Relaxed structures from a DFT study of these cases:
- an O vacancy with added Cl near the interface of amorphous SiO2 on amorphous InGaZnO4 (model 2)
- an O vacancy near the interface of amorphous SiO2 on amorphous InGaZnO4 (model 2)

They can include metastable forms and reference structures, such as a clean host or a free molecule. Learned potentials proposed many of the starting structures, and made any amorphous part.

A periodic cell (ClGa20In20O149Si35Zn20, charge +1), relaxed in r2SCAN:
245
Lattice="11 0 0 0 11 0 0 0 26.7144" pbc="T T T"
In 10.975 9.045 0.036
In 8.4 5.76 0.052
O 3.542 9.03 0.135
Zn 9.028 1.171 0.214
O 6.998 1.453 0.153
O 7.238 3.949 0.528
Zn 10.759 3.515 0.556
O 6.735 6.902 0.73
Zn 5.906 0.154 0.938
O 6.81 9.473 0.895
Ga 2.558 10.507 1.034
O 9.732 10.568 1.017
Zn 2.672 7.532 1.179
O 9.733 7.839 1.295
Zn 2.416 2.553 1.649
O 3.971 6.203 1.635
O 4.226 0.074 1.732
O 1.43 9.178 1.739
O 9.581 2.429 1.782
O 1.071 4.087 1.947
O 1.644 0.86 2.071
O 9.094 5.322 2.053
Zn 10.726 6.567 2.295
In 8.491 9.245 2.279
Zn 10.612 0.734 2.392
In 5.721 6.657 2.546
In 7.902 3.425 2.559
O 1.513 6.829 2.891
O 3.506 3.279 3.012
In 2.851 5.221 3.125
O 6.632 2 3.367
Ga 4.547 10.278 3.395
O 7.457 7.644 3.463
Ga 1.636 8.605 3.538
O 6.764 5.077 3.61
O 3.548 8.741 3.599
O 8.943 10.765 3.639
In 0.048 3.645 3.686
O 6.341 10.206 3.714
Ga 8.506 5.987 3.78
Zn 4.859 2.401 4.04
Zn 1.976 0.893 4.122
O 0.227 1.693 4.181
O 10.097 6.712 4.345
O 3.865 0.629 4.449
O 9.161 4.075 4.372
O 4.445 6.259 4.373
Ga 7.35 0.654 4.463
O 1.014 10.084 4.489
Zn 6.739 8.673 5.039
Zn 10.165 0.251 5.11
O 1.548 4.65 5.064
Ga 5.766 5.168 5.29
Ga 3.664 7.706 5.35
O 1.761 7.826 5.475
O 4.6 3.696 5.605
O 8.643 1.37 5.66
O 4.922 8.982 5.943
In 0.279 6.257 6.013
Ga 2.803 3.666 6.134
O 6.123 1.097 6.165
O 6.593 6.736 6.182
O 2.49 1.841 6.336
Ga 1.218 9.614 6.305
O 7.764 9.693 6.318
In 9.068 3.28 6.389
O 7.088 4.262 6.364
In 4.301 0.137 6.486
O 0.121 0.08 6.802
O 3.803 6.637 6.966
O 9.576 5.318 7.1
Zn 6.114 2.79 7.212
Zn 7.834 0.556 7.317
Ga 7.749 5.797 7.338
Cl 10.518 8.432 7.327
O 2.729 9.924 7.276
Ga 0.972 1.557 7.412
O 10.925 3.057 7.406
Zn 5.333 7.623 7.456
O 2.763 4.126 7.917
Ga 7.643 8.972 7.937
O 8.044 2.373 8.126
O 1.042 6.165 8.243
Ga 2.927 5.933 8.394
O 8.202 7.338 8.426
O 4.509 0.569 8.607
Zn 10.952 4.549 8.65
Zn 3.338 2.522 8.897
O 5.747 8.801 8.874
O 5.363 3.093 8.958
O 8.065 10.384 9.009
O 1.692 1.427 9.108
O 7.216 5.17 9.085
In 3.606 9.723 9.16
Ga 0.669 7.769 9.398
O 2.604 7.796 9.612
Ga 8.621 2.692 9.818
O 4.219 5.843 9.776
Ga 5.646 4.649 9.923
Ga 8.677 6.142 9.885
Zn 9.712 10.499 10.023
O 0.397 9.525 10.096
O 9.949 1.455 10.158
O 9.514 4.365 10.172
O 10.315 6.996 10.345
In 5.364 1.367 10.386
Ga 0.672 1.96 10.525
In 6.845 8.889 10.698
O 3.747 2.617 10.864
O 1.059 3.766 10.875
O 7.354 2.145 11.102
O 3.449 10.485 11.064
Ga 3.663 7.065 11.191
O 7.853 7.056 11.27
O 6.004 10.671 11.462
O 8.659 9.69 11.63
Ga 2.751 3.842 11.699
O 5.883 4.719 11.759
In 1.526 10.085 11.751
Zn 10.617 4.667 11.932
O 5.287 7.89 11.888
O 0.91 1.08 12.112
O 3 5.63 12.24
In 9.644 7.91 12.332
O 2.691 8.219 12.369
In 7.636 0.424 12.5
Zn 6.896 3.365 12.685
In 6.691 6.329 12.862
O 10.771 6.268 12.93
In 4.31 9.682 12.868
Zn 1.444 7.023 13.26
O 0.284 9.061 13.322
O 6.208 1.819 13.539
O 2.603 3.373 13.465
O 8.063 4.703 13.545
O 10.341 3.466 13.626
O 2.423 10.486 13.824
O 9.041 0.764 13.862
In 0.928 2.082 13.911
O 8.14 7.548 13.886
In 3.447 5.048 14.297
O 5.586 10.461 14.271
O 5.254 6.217 14.432
Si 1.121 9.84 14.514
Si 9.175 4.094 14.597
Si 5.615 0.985 14.814
O 0.17 0.055 15.043
O 2.162 6.47 15.127
Si 9.524 -0.001 15.171
O 4.152 1.535 15.251
O 8.917 9.524 15.311
Si 8.149 8.12 15.401
O 8.311 3.025 15.456
O 4.007 8.229 15.624
O 9.832 5.049 15.75
Si 5.281 7.232 15.74
O 1.625 2.459 15.752
O 6.585 8.136 15.846
O 1.417 8.882 15.768
O 6.599 1.16 16.1
Si 2.511 7.747 16.088
Si 3.151 2.401 16.159
O 3.867 3.974 16.177
O 9.187 0.788 16.528
Si 7.991 1.869 16.534
O 8.893 7.285 16.543
O 5.07 6.212 16.976
Si 9.392 5.857 17.091
Si 4.635 4.734 17.456
O 3.166 1.935 17.689
O 2.549 7.512 17.665
O 5.907 3.885 17.884
O 8.202 5.101 17.884
O 7.992 2.451 18.034
O 10.556 6.152 18.171
O 0.741 0.771 18.412
Si 7.397 3.861 18.529
O 3.61 4.829 18.67
Si 2.006 1.764 18.798
O 1.383 3.186 19.247
Si 2.562 7.916 19.236
O 9.858 9.763 19.253
O 2.979 9.452 19.489
Si 10.84 0.043 19.565
Si 10.84 6.54 19.729
O 1.108 7.532 19.799
O 2.871 1.083 19.99
O 3.626 7.033 20.049
O 7.388 3.912 20.134
Si 3.774 5.44 20.172
O 9.902 1.127 20.345
O 9.661 7.414 20.436
O 0.108 5.14 20.516
Si 2.537 10.607 20.55
Si 9.27 8.98 20.597
O 0.939 10.506 20.642
Si 1.239 3.98 20.652
O 5.238 5.221 20.735
O 7.676 9.043 20.948
O 2.633 4.719 21.048
Si 6.496 4.464 21.371
Si 9.368 0.584 21.787
O 0.956 2.842 21.762
O 9.794 9.97 21.833
O 7.746 0.534 21.884
O 3.163 10.492 22.006
O 5.909 3.24 22.242
O 7.325 5.513 22.243
Si 7.216 10.007 22.202
O 5.624 9.872 22.289
O 10.011 1.508 22.942
Si 4.395 10.614 23.016
Si 0.438 2.253 23.162
O 4.885 1.105 23.38
O 9.607 4.982 23.376
O 8.842 7.41 23.362
Si 8.26 5.893 23.5
Si 5.328 2.631 23.598
O 7.805 9.719 23.697
O 1.375 1.21 23.996
O 3.973 3.378 24.154
O 0.464 3.474 24.209
O 0.938 6.006 24.239
Si 8.866 8.683 24.362
O 3.91 9.922 24.384
Si 10.774 4.895 24.462
O 6.471 2.82 24.747
O 3.219 7.349 24.782
O 10.29 9.229 24.823
O 7.547 5.642 24.901
Si 2.049 6.375 25.355
O 5.596 8.302 25.442
Si 4.017 8.648 25.355
Si 1.211 1.259 25.619
Si 3.469 3.53 25.678
O 8.18 8.181 25.779
O 2.747 4.959 25.881
O 10.238 4.914 26.018
O 10.795 1.821 26.18
O 2.39 2.359 26.212
O 1.538 10.794 26.212
Si 6.367 2.907 26.363
Si 6.758 8.245 26.532
O 1.29 7.144 26.56
O 4.756 3.181 26.653

A periodic cell (ClGa20In20O149Si35Zn20, charge +2, net moment 1 μB), relaxed in r2SCAN:
245
Lattice="11 0 0 0 11 0 0 0 26.7144" pbc="T T T"
In 8.397 5.748 0.037
In 10.99 9.049 0.05
O 3.563 9.036 0.147
Zn 9.036 1.196 0.224
O 7.009 1.462 0.186
Zn 10.792 3.537 0.532
O 7.246 3.949 0.54
O 6.736 6.888 0.732
Zn 5.902 0.13 0.895
O 6.82 9.462 0.89
Ga 2.581 10.51 1.049
O 9.731 10.591 1.036
Zn 2.678 7.536 1.175
O 9.757 7.881 1.34
Zn 2.448 2.558 1.634
O 3.966 6.206 1.648
O 4.249 0.078 1.748
O 9.625 2.471 1.815
O 1.455 9.184 1.755
O 1.101 4.094 1.934
O 1.681 0.87 2.11
O 9.105 5.339 2.065
Zn 10.723 6.586 2.32
In 8.483 9.264 2.286
Zn 10.664 0.749 2.369
In 5.724 6.648 2.544
In 7.906 3.438 2.56
O 1.51 6.834 2.917
O 3.49 3.265 3.051
In 2.84 5.218 3.123
O 6.668 2.021 3.424
O 7.466 7.645 3.449
Ga 4.576 10.278 3.405
Ga 1.659 8.605 3.547
In 0.013 3.616 3.618
O 6.768 5.08 3.616
O 8.969 10.834 3.618
O 3.562 8.756 3.652
O 6.379 10.202 3.708
Ga 8.508 5.997 3.792
Zn 4.877 2.401 4.027
Zn 2.014 0.955 4.168
O 0.225 1.688 4.198
O 9.169 4.078 4.395
O 4.439 6.253 4.386
O 10.09 6.724 4.393
O 3.912 0.622 4.483
Ga 7.368 0.646 4.48
O 0.996 10.095 4.479
O 1.548 4.632 5.04
Zn 6.762 8.647 5.035
Zn 10.186 0.22 5.089
Ga 5.759 5.174 5.293
Ga 3.7 7.703 5.403
O 1.775 7.836 5.511
O 4.623 3.664 5.624
O 8.695 1.334 5.715
O 4.984 9.002 5.947
In 0.307 6.177 6.005
Ga 2.804 3.644 6.096
O 6.189 1.051 6.189
O 6.618 6.742 6.161
O 7.952 9.686 6.155
O 2.417 1.834 6.257
Ga 1.277 9.637 6.27
In 9.066 3.305 6.404
O 7.082 4.251 6.363
In 4.362 0.078 6.505
O 0.109 0.044 6.801
O 3.908 6.679 7.005
O 9.549 5.35 7.148
Zn 6.085 2.788 7.193
Zn 7.81 0.525 7.349
O 2.746 9.924 7.275
Ga 0.939 1.562 7.387
O 10.897 3.066 7.433
Ga 7.712 5.784 7.35
Cl 10.599 8.371 7.363
Zn 5.473 7.735 7.503
Ga 8.384 8.922 7.688
O 2.802 4.109 7.876
O 7.982 2.357 8.128
O 1.072 6.133 8.216
Ga 2.969 5.931 8.367
O 7.988 7.374 8.484
O 4.456 0.629 8.593
Zn 10.99 4.536 8.726
Zn 3.36 2.498 8.85
O 8.166 10.272 8.892
O 5.374 3.079 8.959
O 1.69 1.444 9.07
O 7.206 5.129 9.081
O 5.391 8.756 9.056
In 3.534 9.746 9.207
Ga 0.716 7.712 9.493
O 2.588 7.758 9.635
Ga 8.586 2.664 9.838
O 4.179 5.776 9.805
Ga 5.633 4.635 9.947
Ga 8.649 6.085 9.899
O 9.956 1.451 10.079
O 0.406 9.496 10.121
Zn 9.719 10.511 10.098
O 9.482 4.325 10.2
O 10.268 6.972 10.276
In 5.305 1.326 10.437
Ga 0.667 1.975 10.492
In 6.855 8.839 10.507
O 3.74 2.681 10.808
O 1.04 3.799 10.802
O 7.327 2.094 11.099
O 3.433 10.597 11.085
Ga 3.697 7.071 11.184
O 7.847 7.035 11.257
O 6.005 10.605 11.394
O 8.631 9.665 11.579
Ga 2.728 3.905 11.654
O 5.896 4.702 11.765
In 1.523 10.111 11.778
O 5.307 7.867 11.896
Zn 10.588 4.639 11.955
O 0.875 1.104 12.082
O 2.984 5.664 12.248
In 9.618 7.908 12.324
O 2.708 8.259 12.337
In 7.542 0.33 12.552
Zn 6.937 3.353 12.68
In 4.333 9.663 12.835
In 6.678 6.339 12.86
O 10.802 6.29 12.853
Zn 1.462 7.052 13.252
O 0.284 9.052 13.325
O 2.598 3.372 13.404
O 6.154 1.84 13.51
O 8.09 4.705 13.521
O 10.354 3.463 13.625
O 9.001 0.735 13.834
O 2.408 10.505 13.82
In 0.944 2.072 13.9
O 8.15 7.532 13.882
O 5.631 10.482 14.208
In 3.433 5.033 14.299
O 5.245 6.197 14.432
Si 1.113 9.847 14.518
Si 9.182 4.094 14.595
Si 5.598 1.001 14.798
O 0.151 0.069 15.018
O 2.158 6.482 15.11
O 4.127 1.506 15.247
Si 9.505 10.994 15.152
O 8.92 9.511 15.299
O 8.309 3.023 15.439
Si 8.15 8.107 15.398
O 4.008 8.23 15.608
O 1.633 2.499 15.728
O 9.837 5.051 15.743
Si 5.275 7.223 15.732
O 6.581 8.129 15.822
O 1.419 8.895 15.771
O 6.586 1.177 16.077
Si 2.511 7.754 16.084
Si 3.15 2.397 16.164
O 3.879 3.961 16.171
O 9.169 0.782 16.507
Si 7.982 1.872 16.523
O 8.888 7.277 16.545
O 5.062 6.212 16.973
Si 9.397 5.853 17.094
Si 4.639 4.73 17.454
O 3.147 1.921 17.687
O 2.552 7.515 17.658
O 5.913 3.884 17.877
O 8.211 5.09 17.882
O 7.99 2.444 18.024
O 10.56 6.152 18.171
O 0.73 0.766 18.422
Si 7.402 3.854 18.527
O 3.612 4.815 18.666
Si 1.996 1.756 18.809
Si 2.567 7.912 19.233
O 1.379 3.18 19.256
O 9.851 9.761 19.27
O 2.984 9.447 19.494
Si 10.837 0.037 19.58
Si 10.843 6.538 19.731
O 1.113 7.528 19.796
O 2.869 1.077 19.995
O 3.633 7.024 20.038
O 7.392 3.902 20.132
Si 3.777 5.432 20.168
O 9.905 1.121 20.368
O 9.666 7.409 20.445
O 0.109 5.138 20.52
Si 9.271 8.973 20.613
O 0.941 10.496 20.65
Si 2.538 10.599 20.555
Si 1.24 3.98 20.657
O 5.24 5.21 20.734
O 2.636 4.716 21.047
O 7.679 9.033 20.972
Si 6.505 4.464 21.367
Si 9.374 0.575 21.809
O 0.959 2.848 21.778
O 7.753 0.526 21.917
O 9.798 9.96 21.854
O 3.164 10.489 22.014
O 7.337 5.522 22.229
Si 7.219 9.998 22.222
O 5.93 3.246 22.258
O 5.627 9.869 22.309
O 10.022 1.498 22.965
Si 4.396 10.618 23.021
Si 0.444 2.252 23.172
O 4.883 1.111 23.386
O 9.613 4.969 23.372
O 8.87 7.398 23.379
Si 8.268 5.886 23.491
Si 5.337 2.632 23.602
O 7.803 9.699 23.722
O 1.385 1.211 24.012
O 3.987 3.388 24.165
O 0.469 3.469 24.23
O 0.943 6.009 24.242
Si 8.876 8.672 24.374
O 3.916 9.934 24.4
Si 10.781 4.896 24.456
O 6.474 2.804 24.764
O 3.223 7.356 24.795
O 10.291 9.241 24.847
O 7.546 5.626 24.888
Si 2.052 6.38 25.359
O 5.606 8.299 25.443
Si 4.027 8.653 25.358
Si 1.222 1.263 25.63
Si 3.478 3.54 25.682
O 8.2 8.149 25.795
O 2.748 4.964 25.892
O 10.242 4.928 26.016
O 10.808 1.823 26.207
O 2.401 2.363 26.226
O 1.542 10.803 26.243
Si 6.369 2.907 26.374
Si 6.768 8.23 26.53
O 1.292 7.15 26.568
O 4.761 3.189 26.671

A periodic cell (ClGa20In20O149Si35Zn20, charge +3), relaxed in r2SCAN:
245
Lattice="11 0 0 0 11 0 0 0 26.7144" pbc="T T T"
In 8.394 5.751 0.028
In 0.011 9.055 0.046
Zn 9.045 1.2 0.211
O 7.021 1.468 0.184
O 3.569 9.019 0.16
Zn 10.789 3.542 0.529
O 7.251 3.955 0.536
O 6.737 6.894 0.735
Zn 5.912 0.142 0.894
O 6.836 9.475 0.881
O 9.757 10.601 1.041
Ga 2.597 10.509 1.056
Zn 2.675 7.539 1.189
O 9.767 7.908 1.35
Zn 2.426 2.545 1.629
O 3.961 6.199 1.642
O 4.259 0.075 1.753
O 9.621 2.471 1.815
O 1.469 9.185 1.764
O 1.101 4.087 1.935
O 1.68 0.854 2.139
O 9.12 5.352 2.055
Zn 10.726 6.601 2.322
In 8.471 9.267 2.298
Zn 10.625 0.742 2.413
In 5.722 6.645 2.543
In 7.898 3.438 2.556
O 1.524 6.845 2.892
O 3.471 3.239 3.051
In 2.84 5.205 3.118
O 6.662 2.014 3.414
O 7.47 7.639 3.446
Ga 4.595 10.27 3.41
In 0.007 3.627 3.623
O 6.769 5.076 3.606
Ga 1.677 8.613 3.564
O 3.584 8.743 3.64
O 8.998 10.842 3.598
O 6.403 10.202 3.708
Ga 8.514 5.993 3.788
Zn 4.871 2.385 4.028
Zn 2.021 0.974 4.216
O 0.209 1.678 4.167
O 9.159 4.083 4.387
O 4.438 6.237 4.377
O 10.106 6.717 4.377
O 3.924 0.605 4.497
Ga 7.379 0.658 4.484
O 1.025 10.107 4.491
O 1.544 4.643 5.02
Zn 6.782 8.636 5.04
Zn 10.179 0.209 5.119
Ga 5.761 5.163 5.288
Ga 3.709 7.688 5.4
O 1.785 7.832 5.498
O 4.613 3.656 5.604
O 8.695 1.351 5.705
O 5.001 8.983 5.938
In 0.301 6.177 6.015
Ga 2.797 3.651 6.078
O 6.621 6.74 6.149
O 7.986 9.685 6.135
O 6.199 1.047 6.193
O 2.357 1.849 6.185
Ga 1.29 9.64 6.28
In 9.059 3.311 6.407
O 7.071 4.249 6.364
In 4.407 0.036 6.515
O 0.116 0.04 6.816
O 3.913 6.664 7
O 9.543 5.357 7.133
Zn 6.098 2.78 7.208
Zn 7.834 0.537 7.349
Ga 7.712 5.788 7.345
O 2.766 9.915 7.272
Ga 0.927 1.576 7.38
O 10.895 3.083 7.426
Cl 10.614 8.369 7.363
Zn 5.477 7.718 7.507
Ga 8.394 8.927 7.682
O 2.797 4.098 7.859
O 7.985 2.365 8.132
O 1.072 6.125 8.217
Ga 2.967 5.924 8.363
O 7.995 7.379 8.477
O 4.457 0.632 8.592
Zn 0.004 4.526 8.749
Zn 3.373 2.504 8.851
O 8.173 10.279 8.881
O 5.357 3.085 8.958
O 5.396 8.764 9.04
O 1.703 1.459 9.05
O 7.2 5.138 9.073
In 3.535 9.744 9.213
Ga 0.719 7.714 9.499
O 2.589 7.756 9.629
Ga 8.586 2.66 9.842
O 4.169 5.767 9.803
Ga 5.634 4.64 9.946
Ga 8.644 6.084 9.9
O 9.968 1.454 10.059
O 0.402 9.495 10.125
Zn 9.716 10.518 10.101
O 9.476 4.327 10.202
O 10.269 6.971 10.279
In 5.307 1.328 10.444
Ga 0.678 1.972 10.483
In 6.849 8.839 10.505
O 3.726 2.67 10.812
O 1.038 3.801 10.786
O 7.325 2.089 11.098
O 3.427 10.592 11.088
Ga 3.695 7.064 11.184
O 7.845 7.039 11.256
O 5.997 10.601 11.39
O 8.624 9.671 11.574
Ga 2.723 3.908 11.654
O 5.897 4.702 11.76
In 1.518 10.109 11.781
O 5.303 7.865 11.889
Zn 10.572 4.611 11.956
O 0.873 1.104 12.074
O 2.979 5.663 12.252
In 9.607 7.923 12.325
O 2.703 8.255 12.331
In 7.52 0.321 12.57
Zn 6.938 3.351 12.68
O 10.82 6.294 12.799
In 4.33 9.658 12.841
In 6.677 6.336 12.861
Zn 1.465 7.06 13.266
O 0.286 9.032 13.332
O 2.589 3.37 13.402
O 6.139 1.847 13.506
O 8.098 4.703 13.507
O 10.359 3.469 13.627
O 9 0.743 13.823
O 2.402 10.499 13.816
In 0.939 2.063 13.899
O 8.161 7.519 13.882
O 5.64 10.489 14.198
In 3.428 5.029 14.307
O 5.239 6.194 14.425
Si 1.11 9.844 14.522
Si 9.179 4.096 14.595
Si 5.592 1.007 14.798
O 0.146 0.07 15.005
O 2.15 6.489 15.105
Si 9.498 10.998 15.143
O 4.117 1.499 15.249
O 8.91 9.516 15.276
O 8.308 3.023 15.433
Si 8.151 8.108 15.396
O 4.005 8.228 15.6
O 1.631 2.506 15.722
O 9.83 5.065 15.734
Si 5.273 7.219 15.727
O 6.58 8.124 15.808
O 1.418 8.9 15.778
O 6.582 1.183 16.073
Si 2.511 7.757 16.088
Si 3.146 2.395 16.168
O 3.873 3.958 16.172
O 9.165 0.783 16.499
Si 7.98 1.874 16.521
O 8.895 7.291 16.547
O 5.057 6.209 16.967
Si 9.39 5.859 17.093
Si 4.634 4.73 17.457
O 3.131 1.916 17.688
O 2.556 7.516 17.66
O 5.905 3.88 17.878
O 8.195 5.095 17.864
O 7.991 2.449 18.019
O 10.55 6.145 18.177
O 0.719 0.767 18.43
Si 7.397 3.857 18.521
O 3.604 4.82 18.665
Si 1.986 1.756 18.817
Si 2.56 7.914 19.236
O 1.372 3.181 19.261
O 9.841 9.762 19.28
O 2.974 9.449 19.501
Si 10.827 0.04 19.589
Si 10.837 6.538 19.734
O 1.103 7.532 19.79
O 2.86 1.077 20.002
O 3.623 7.026 20.045
O 7.392 3.904 20.125
Si 3.771 5.434 20.169
O 9.894 1.121 20.381
O 0.107 5.142 20.529
O 9.66 7.407 20.452
Si 9.266 8.971 20.62
Si 2.531 10.6 20.563
Si 1.237 3.982 20.662
O 5.238 5.212 20.728
O 0.931 10.502 20.662
O 7.675 9.032 20.989
O 2.635 4.713 21.052
Si 6.501 4.465 21.356
Si 9.371 0.575 21.822
O 0.955 2.85 21.784
O 7.75 0.524 21.942
O 9.794 9.956 21.867
O 3.158 10.489 22.024
O 7.34 5.525 22.215
Si 7.212 9.998 22.235
O 5.931 3.252 22.257
O 5.622 9.867 22.332
O 10.025 1.493 22.98
Si 4.388 10.622 23.032
Si 0.447 2.251 23.176
O 4.876 1.116 23.393
O 9.613 4.963 23.374
O 8.878 7.394 23.383
Si 8.271 5.882 23.471
Si 5.335 2.637 23.6
O 7.799 9.69 23.737
O 1.392 1.213 24.02
O 3.988 3.394 24.171
O 0.47 3.467 24.24
O 0.942 6.012 24.249
Si 8.879 8.668 24.378
O 3.909 9.942 24.418
Si 10.784 4.895 24.457
O 6.476 2.811 24.761
O 3.227 7.354 24.802
O 7.541 5.624 24.873
O 10.293 9.241 24.852
Si 2.054 6.38 25.363
O 5.612 8.306 25.446
Si 4.031 8.652 25.36
Si 1.229 1.266 25.634
Si 3.483 3.544 25.689
O 8.209 8.128 25.799
O 2.745 4.965 25.904
O 10.236 4.933 26.016
O 10.817 1.824 26.217
O 2.408 2.364 26.24
O 1.552 10.808 26.257
Si 6.374 2.912 26.369
Si 6.774 8.235 26.53
O 1.295 7.158 26.572
O 4.767 3.193 26.677

A periodic cell (ClGa20In20O149Si35Zn20, net moment 1 μB), relaxed in r2SCAN:
245
Lattice="11 0 0 0 11 0 0 0 26.7144" pbc="T T T"
In 10.99 9.025 0.023
O 7.01 1.457 0.15
In 8.427 5.791 0.079
O 3.547 9.013 0.123
Zn 9.04 1.159 0.22
O 7.252 3.96 0.52
Zn 10.765 3.504 0.552
O 6.731 6.915 0.721
O 6.819 9.489 0.88
Zn 5.933 0.182 1.002
Ga 2.568 10.491 1.038
O 9.748 10.541 0.987
Zn 2.673 7.514 1.177
O 9.729 7.799 1.256
O 3.971 6.193 1.635
O 4.233 0.049 1.746
Zn 2.414 2.536 1.653
O 1.445 9.153 1.732
O 9.583 2.42 1.776
O 1.078 4.059 1.933
O 1.646 0.842 2.063
O 9.098 5.312 2.072
Zn 10.712 6.57 2.332
In 8.5 9.228 2.263
Zn 10.608 0.707 2.397
In 7.902 3.427 2.557
In 5.717 6.658 2.55
O 1.51 6.81 2.899
O 3.548 3.269 2.966
In 2.859 5.2 3.13
O 6.641 1.973 3.337
O 7.467 7.637 3.439
Ga 4.56 10.26 3.417
Ga 1.666 8.579 3.54
O 6.755 5.07 3.612
O 3.569 8.722 3.616
O 8.974 10.786 3.581
In 0.036 3.617 3.673
O 6.366 10.201 3.691
Ga 8.497 5.977 3.806
Zn 4.872 2.385 4.021
Zn 1.987 0.894 4.122
O 0.224 1.667 4.177
Ga 7.379 0.641 4.439
O 9.155 4.078 4.387
O 4.435 6.25 4.388
O 10.082 6.734 4.369
O 3.879 0.623 4.457
O 1.026 10.074 4.457
O 1.579 4.608 5.024
Zn 6.757 8.656 5.028
Zn 10.145 0.239 5.113
Ga 5.752 5.168 5.298
Ga 3.698 7.698 5.409
O 1.777 7.823 5.496
O 4.61 3.658 5.59
O 8.637 1.371 5.656
O 4.968 9.012 5.928
In 0.311 6.167 5.981
Ga 2.812 3.62 6.114
O 6.134 1.065 6.186
O 6.619 6.749 6.159
O 7.945 9.696 6.151
O 2.447 1.805 6.31
Ga 1.269 9.636 6.256
In 9.047 3.283 6.405
O 7.061 4.255 6.38
In 4.303 0.127 6.507
O 0.108 0.032 6.803
O 3.909 6.687 7.02
Zn 6.088 2.779 7.228
O 9.544 5.342 7.153
Zn 7.764 0.54 7.316
O 2.735 9.903 7.273
Ga 0.939 1.542 7.407
O 10.915 3.062 7.399
Ga 7.703 5.783 7.358
Cl 10.599 8.358 7.361
Zn 5.474 7.76 7.492
Ga 8.39 8.934 7.681
O 2.797 4.113 7.882
O 8.031 2.35 8.129
O 1.076 6.147 8.267
Ga 2.97 5.923 8.375
O 8.004 7.381 8.483
O 4.436 0.624 8.607
Zn 10.952 4.552 8.665
Zn 3.331 2.507 8.882
O 8.157 10.271 8.899
O 5.374 3.078 8.986
O 1.658 1.428 9.103
O 7.201 5.149 9.102
O 5.39 8.752 9.065
In 3.534 9.754 9.206
Ga 0.724 7.712 9.506
O 2.597 7.784 9.671
Ga 8.592 2.687 9.825
O 4.172 5.781 9.82
Ga 5.624 4.631 9.949
Ga 8.65 6.109 9.899
O 9.939 1.461 10.15
O 0.41 9.501 10.132
Zn 9.736 10.519 10.063
O 9.494 4.351 10.195
O 10.267 6.999 10.313
In 5.296 1.354 10.424
Ga 0.659 1.981 10.526
In 6.87 8.879 10.492
O 3.708 2.654 10.858
O 1.038 3.791 10.873
O 7.34 2.136 11.114
O 3.435 10.596 11.1
Ga 3.695 7.09 11.186
O 7.848 7.063 11.265
O 6.02 10.638 11.412
O 8.654 9.692 11.583
Ga 2.736 3.9 11.686
O 5.873 4.725 11.784
In 1.529 10.116 11.787
Zn 10.593 4.671 11.945
O 5.307 7.884 11.906
O 0.868 1.1 12.119
O 2.978 5.679 12.259
In 9.622 7.925 12.32
O 2.712 8.269 12.373
In 7.614 0.396 12.484
Zn 6.909 3.373 12.683
In 4.353 9.691 12.82
O 10.781 6.297 12.9
In 6.669 6.369 12.851
Zn 1.451 7.062 13.241
O 0.283 9.064 13.356
O 6.197 1.828 13.531
O 2.596 3.406 13.458
O 10.335 3.469 13.639
O 8.061 4.72 13.557
O 2.41 10.524 13.847
O 8.992 0.746 13.875
In 0.944 2.1 13.91
O 8.143 7.557 13.899
In 3.445 5.08 14.291
O 5.586 10.473 14.265
O 5.256 6.23 14.46
Si 1.118 9.864 14.535
Si 9.168 4.102 14.601
Si 5.61 0.997 14.804
O 0.151 0.075 15.055
O 2.158 6.503 15.129
Si 9.509 0.002 15.179
O 4.149 1.553 15.246
Si 8.151 8.121 15.412
O 8.926 9.521 15.351
O 8.304 3.039 15.473
O 4.012 8.248 15.664
O 1.628 2.485 15.759
O 9.838 5.051 15.756
Si 5.282 7.247 15.759
O 1.426 8.921 15.803
O 6.59 8.149 15.867
O 6.584 1.174 16.102
Si 2.508 7.769 16.098
Si 3.156 2.423 16.154
O 3.872 3.994 16.182
O 9.172 0.794 16.537
Si 7.978 1.875 16.536
O 8.887 7.28 16.56
O 5.077 6.231 17.004
Si 9.399 5.856 17.096
Si 4.639 4.748 17.459
O 3.175 1.948 17.685
O 2.534 7.505 17.675
O 5.911 3.899 17.89
O 8.222 5.096 17.904
O 7.979 2.447 18.043
O 10.571 6.155 18.171
O 0.748 0.775 18.403
Si 7.4 3.862 18.535
O 3.616 4.827 18.679
Si 2.013 1.77 18.787
O 1.386 3.188 19.245
Si 2.563 7.913 19.24
O 9.869 9.762 19.242
O 2.983 9.45 19.489
Si 10.847 0.046 19.553
Si 10.845 6.539 19.73
O 1.113 7.53 19.819
O 2.878 1.086 19.978
O 7.389 3.915 20.141
O 3.63 7.033 20.055
Si 3.776 5.439 20.179
O 9.906 1.128 20.332
O 9.662 7.414 20.428
O 0.107 5.136 20.517
Si 2.543 10.612 20.542
Si 9.275 8.981 20.585
O 0.945 10.514 20.634
Si 1.239 3.978 20.653
O 5.236 5.22 20.753
O 7.68 9.046 20.933
O 2.631 4.72 21.051
Si 6.496 4.457 21.381
Si 9.37 0.585 21.773
O 0.958 2.834 21.757
O 9.799 9.973 21.818
O 7.748 0.535 21.863
O 3.174 10.503 21.995
O 5.912 3.22 22.235
Si 7.221 10.008 22.191
O 7.318 5.498 22.265
O 5.63 9.867 22.28
O 10.011 1.506 22.93
Si 4.402 10.607 23.013
Si 0.44 2.246 23.159
O 8.828 7.413 23.348
O 4.902 1.092 23.388
O 9.616 4.991 23.371
Si 8.264 5.893 23.512
Si 5.341 2.621 23.601
O 7.822 9.731 23.681
O 1.376 1.2 23.987
O 3.985 3.369 24.146
O 0.462 3.469 24.199
O 0.952 5.994 24.225
Si 8.871 8.684 24.353
O 3.903 9.906 24.367
Si 10.781 4.893 24.461
O 6.489 2.821 24.74
O 3.236 7.334 24.764
O 10.306 9.207 24.802
O 7.573 5.648 24.921
Si 2.064 6.364 25.342
Si 4.023 8.637 25.346
O 5.606 8.309 25.423
Si 1.222 1.246 25.615
Si 3.481 3.518 25.673
O 8.179 8.199 25.766
O 2.759 4.948 25.867
O 10.248 4.911 26.013
O 10.807 1.81 26.169
O 2.405 2.344 26.193
O 1.555 10.782 26.203
Si 6.386 2.913 26.36
O 1.305 7.138 26.54
Si 6.758 8.259 26.525
O 4.773 3.178 26.64
